Relaxed surfaces of AlSi5B23 (P1)

Miller indices refer to the conventional cell with roughly a = 6.3 Å, b = 6.3 Å, c = 8.3 Å, alpha = 89.7°, beta = 89.1°, gamma = 120.7°. A slab's termination, or an adsorbate's site, needn't be the most stable one. Unless it was free, the lattice is the bulk crystal's, which may come from another functional.

A (1-10) slab (2 Al, 46 B and 10 Si atoms), relaxed in r2SCAN+rVV10 with the first 19 atoms held:
58
Lattice="6.2157 0 0 -0.1526 8.3342 0 0 0 24.3923" pbc="T T F"
B 5.14 5.537 10.605
B 0.839 5.563 10.602
B 1.995 6.867 10.594
B 3.908 6.89 10.559
B 1.691 0.176 11.031
B 4.549 0.236 10.98
B 1.31 3.902 11.011
B 4.635 3.873 11.01
B 6.083 2.881 11.218
B 3.135 1.257 11.305
B 6.075 4.607 11.81
B 2.964 7.814 11.789
Si 0.054 0.934 11.919
Si 2.984 3.236 11.968
Al 5.166 6.927 12.425
Si 6.054 4.939 13.816
Si 2.936 7.321 13.785
B 0.076 0.327 13.877
B 2.92 3.749 13.915
Al 2.083 7.221 7.002
Si 2.911 5.12 8.203
Si -0.102 7.316 8.255
B 3.177 0.242 8.387
B 6.037 3.869 8.723
B 6.062 5.502 9.068
B 2.979 6.961 9.096
B 1.298 4.49 9.246
B 4.57 4.467 9.237
B 4.449 8.018 9.224
B 1.528 7.915 9.301
Si 2.103 1.503 9.52
B 4.149 1.345 9.608
B 5.122 2.764 9.653
B 0.748 2.866 9.661
B 2.933 5.44 14.499
B -0.127 6.963 14.49
B 1.516 4.419 14.744
B 4.357 4.457 14.706
B 4.629 7.899 14.69
B 1.312 8 14.73
Si 5.14 1.501 15.019
B 1.033 1.346 15.124
B 2.019 2.747 15.113
B 3.811 2.861 15.092
B 3.932 5.558 16.045
B 5.083 6.834 16.041
B 1.986 5.557 16.064
B 0.834 6.849 16.054
B 4.423 3.879 16.447
B 1.432 0.2 16.472
B 4.746 0.154 16.517
B 1.53 3.866 16.477
B -0.009 1.198 16.738
B 2.985 2.869 16.677
B 2.974 4.531 17.007
B 6.049 7.864 17.009
Si 3.079 0.947 17.296
Si 6.092 3.132 17.31

A (1-10) slab (4 Al, 92 B and 20 Si atoms), relaxed in r2SCAN+rVV10 with the first 38 atoms held:
116
Lattice="6.2157 0 0 -0.3052 16.6684 0 0 0 24.8493" pbc="T T F"
B 5.14 5.537 10.605
B 0.839 5.563 10.602
B 1.995 6.867 10.594
B 3.908 6.89 10.559
B 0.687 13.897 10.602
B 4.987 13.871 10.605
B 1.843 15.201 10.594
B 3.755 15.225 10.559
B 1.691 0.176 11.031
B 4.549 0.236 10.98
B 1.31 3.902 11.011
B 4.635 3.873 11.01
B 1.538 8.511 11.031
B 4.397 8.571 10.98
B 1.158 12.236 11.011
B 4.482 12.207 11.01
B 6.083 2.881 11.218
B 5.93 11.215 11.218
B 3.135 1.257 11.305
B 2.982 9.591 11.305
B 6.075 4.607 11.81
B 2.964 7.814 11.789
B 5.922 12.941 11.81
B 2.811 16.148 11.789
Si 0.054 0.934 11.919
Si -0.099 9.268 11.919
Si 2.984 3.236 11.968
Si 2.831 11.57 11.968
Al 5.166 6.927 12.425
Al 5.014 15.261 12.425
Si 6.054 4.939 13.816
Si 2.936 7.321 13.785
Si 5.901 13.273 13.816
Si 2.784 15.655 13.785
B 0.076 0.327 13.877
B 2.92 3.749 13.915
B -0.077 8.662 13.877
B 2.767 12.083 13.915
Al 2.078 7.22 7.004
Si 2.906 5.118 8.195
Si -0.103 7.32 8.254
Si -0.27 15.655 8.346
B 3.024 8.573 8.387
Si 2.801 13.432 8.399
B 3.195 0.285 8.616
B 6.027 3.88 8.707
B 5.881 12.17 8.692
B 2.848 15.33 9.002
B 6.058 5.508 9.067
B 2.978 6.957 9.095
B 5.901 13.796 9.053
B 1.291 4.498 9.241
B 4.565 4.474 9.236
B 4.447 8.015 9.224
B 1.414 16.284 9.213
B 1.528 7.913 9.3
B 1.115 12.797 9.251
B 4.444 12.752 9.281
B 4.307 16.361 9.251
Si 1.953 9.833 9.522
B 4.143 1.369 9.646
Si 2.076 1.55 9.581
B 3.997 9.674 9.611
B 5.121 2.78 9.658
B 0.725 2.89 9.658
B 4.984 11.079 9.667
B 0.588 11.186 9.666
B 2.94 5.434 14.519
B 6.081 6.97 14.51
B 2.796 13.771 14.455
B 5.933 15.3 14.455
B 4.361 4.43 14.726
B 4.619 7.907 14.704
B 1.31 8.011 14.746
B 1.374 12.77 14.713
B 4.199 12.801 14.727
B 4.493 16.211 14.694
B 1.154 16.345 14.672
B 1.52 4.41 14.751
Si 4.964 9.849 15.028
B 1.019 1.336 15.085
Si 5.128 1.443 15.091
B 2.018 2.725 15.105
B 3.805 2.823 15.108
B 0.873 9.705 15.147
B 1.859 11.122 15.164
B 3.639 11.239 15.188
B 1.861 13.918 15.977
B 3.764 13.923 16.013
B 0.67 15.193 15.965
B 4.964 15.164 16.025
B 1.99 5.543 16.083
B 3.93 5.537 16.07
B 5.076 6.838 16.064
B 0.829 6.855 16.082
B 1.482 0.186 16.351
B 1.539 3.834 16.475
B 4.409 3.828 16.469
B 4.585 8.504 16.534
B 1.263 8.552 16.483
B 1.381 12.292 16.459
B 4.181 12.32 16.535
B 4.814 0.082 16.602
B 2.971 2.767 16.707
B 0.048 1.098 16.776
B -0.175 9.559 16.757
B 2.787 11.322 16.772
B 2.97 4.483 17.022
B 6.038 7.871 17.052
Si 6.11 3.039 17.195
Si 2.906 9.357 17.223
Si 5.914 11.545 17.169
B -0.201 16.028 17.211
B 2.727 13.137 17.268
Si 3.099 0.75 17.444
Al 1.687 15.144 18.131

A (-111) slab (3 Al, 69 B and 15 Si atoms), relaxed in r2SCAN+rVV10 with the first 29 atoms held:
87
Lattice="6.2157 0 0 2.9738 9.9832 0 0 0 26.8258" pbc="T T F"
B 7.123 8.419 11.522
Si 5.051 8.601 11.545
B 6.046 1.102 11.815
B 4.664 6.666 12.008
B 7.523 6.744 11.998
Al 2.077 4.577 12.307
B 6.09 5.668 12.261
B 8.118 9.591 12.291
B 3.688 9.688 12.349
Si 2.965 2.152 12.384
B 6.109 7.42 12.829
B 1.265 1.241 12.887
B 4.645 1.201 12.883
B 6.066 2.19 13.245
Si 3.028 6.814 13.166
B 2.841 8.827 13.644
Si 6.063 4.163 13.661
B 4.284 9.795 14.03
B 7.608 9.771 14.014
B 2.987 3.475 14.064
B 3.05 5.234 14.472
Si 5.957 8.714 14.466
B 0.839 1.425 14.597
B 5.14 1.402 14.586
B 1.545 4.152 14.774
B 4.435 4.232 14.837
B 9.049 9.947 15.085
B 1.995 2.521 15.304
B 3.908 2.56 15.288
Si 5.159 1.382 6.659
B 0.853 1.547 7.269
B 7.82 9.567 7.381
B 2.976 4.013 7.506
Al 5.01 7.64 7.596
B 2.073 2.6 7.715
B 3.928 2.632 7.695
Si 6.041 5.381 7.802
B 2.995 8.697 7.766
B 4.349 9.681 7.791
B 6.173 0.422 8.275
B 1.518 4.288 8.259
B 4.44 4.259 8.283
Si 6.201 9.801 8.565
B 2.993 5.221 8.696
B 3.046 1.841 9.052
Si 2.957 7.181 9.13
B 1.551 2.805 9.424
B 4.474 2.831 9.424
B 6.103 6.451 9.533
Si 6.11 1.771 9.89
B 6.161 8.221 9.906
B 2.039 4.417 10.005
B 3.985 4.429 10.024
B 4.668 7.15 10.219
B 7.543 7.223 10.279
B 3.003 2.974 10.47
B 7.03 5.565 10.746
B 5.123 5.525 10.76
B 4.014 5.425 16.071
Si 1.896 5.604 16.067
B 5.917 8.118 16.419
B 1.508 3.664 16.572
B 4.416 3.752 16.556
B 2.936 2.662 16.836
B 5.014 6.611 16.846
Al 5.066 1.57 16.934
B 6.809 6.721 16.92
Si 2.837 9.175 16.952
B 2.973 4.385 17.33
B 4.497 8.219 17.445
B 7.354 8.28 17.476
Si 6.108 3.799 17.804
B 5.909 9.232 17.838
B 5.952 5.822 18.198
Si 2.88 1.236 18.379
B 6.041 0.53 18.578
B 4.532 6.81 18.591
B 7.375 6.823 18.617
Si 2.865 5.813 18.702
B 4.687 1.417 19.148
B 6.076 2.256 19.105
B 4.963 8.483 19.209
B 6.887 8.499 19.219
B 5.938 7.095 19.422
B 1.156 1.225 19.452
B 8.297 9.383 19.659
B 3.752 9.581 19.788
